Relaxed crystal structures

HgBrCl (Cmc21), relaxed in r2SCAN+rVV10:
{"group": "Cmc2_1", "cell": {"a": 4.413, "b": 6.707, "c": 11.963}, "sites": [["Hg", "4a", 0, 0.3335, 0], ["Br", "4a", 0, 0.0533, 0.1359], ["Cl", "4a", 0, 0.3932, 0.3741]]}

KBrCl (I4/mmm), relaxed in r2SCAN+rVV10:
{"group": "I4/mmm", "cell": {"a": 4.274, "c": 21.194}, "sites": [["K", "4e", 0, 0, 0.3397], ["Br", "4e", 0, 0, 0.0572], ["Cl", "4e", 0, 0, 0.1908]]}

CsClF (I4/mmm), relaxed in r2SCAN+rVV10:
{"group": "I4/mmm", "cell": {"a": 4.2, "c": 18.889}, "sites": [["Cs", "4e", 0, 0, 0.3355], ["Cl", "4e", 0, 0, 0.0556], ["F", "4e", 0, 0, 0.1822]]}

KClF (I4/mmm), relaxed in r2SCAN+rVV10:
{"group": "I4/mmm", "cell": {"a": 3.723, "c": 18.336}, "sites": [["K", "4e", 0, 0, 0.329], ["Cl", "4e", 0, 0, 0.0568], ["F", "4e", 0, 0, 0.1875]]}

CsClF (Pbam), relaxed in r2SCAN+rVV10:
{"group": "Pbam", "cell": {"a": 12.633, "b": 8.177, "c": 4.119}, "sites": [["Cs", "4h", 0.2242, 0.3138, 0.5], ["Cl", "4g", 0.0826, 0.0214, 0], ["F", "4g", 0.2671, 0.068, 0]]}

CsClF (I4/mmm), relaxed in rev-vdW-DF2:
{"group": "I4/mmm", "cell": {"a": 4.238, "c": 18.957}, "sites": [["Cs", "4e", 0, 0, 0.3364], ["Cl", "4e", 0, 0, 0.0563], ["F", "4e", 0, 0, 0.1827]]}

CdICl (P3m1), relaxed in r2SCAN+rVV10:
{"group": "P3m1", "cell": {"a": 4.069, "c": 6.308}, "sites": [["Cd", "1a", 0, 0, 0], ["I", "1b", "1/3", "2/3", 0.2812], ["Cl", "1c", "2/3", "1/3", 0.7854]]}

SnClF (Pnma), relaxed in r2SCAN+rVV10:
{"group": "Pnma", "cell": {"a": 10.448, "b": 4.362, "c": 5.995}, "sites": [["Sn", "4c", 0.0694, 0.25, 0.2295], ["Cl", "4c", 0.2629, 0.25, -0.0135], ["F", "4c", 0.9601, 0.25, 0.9124]]}
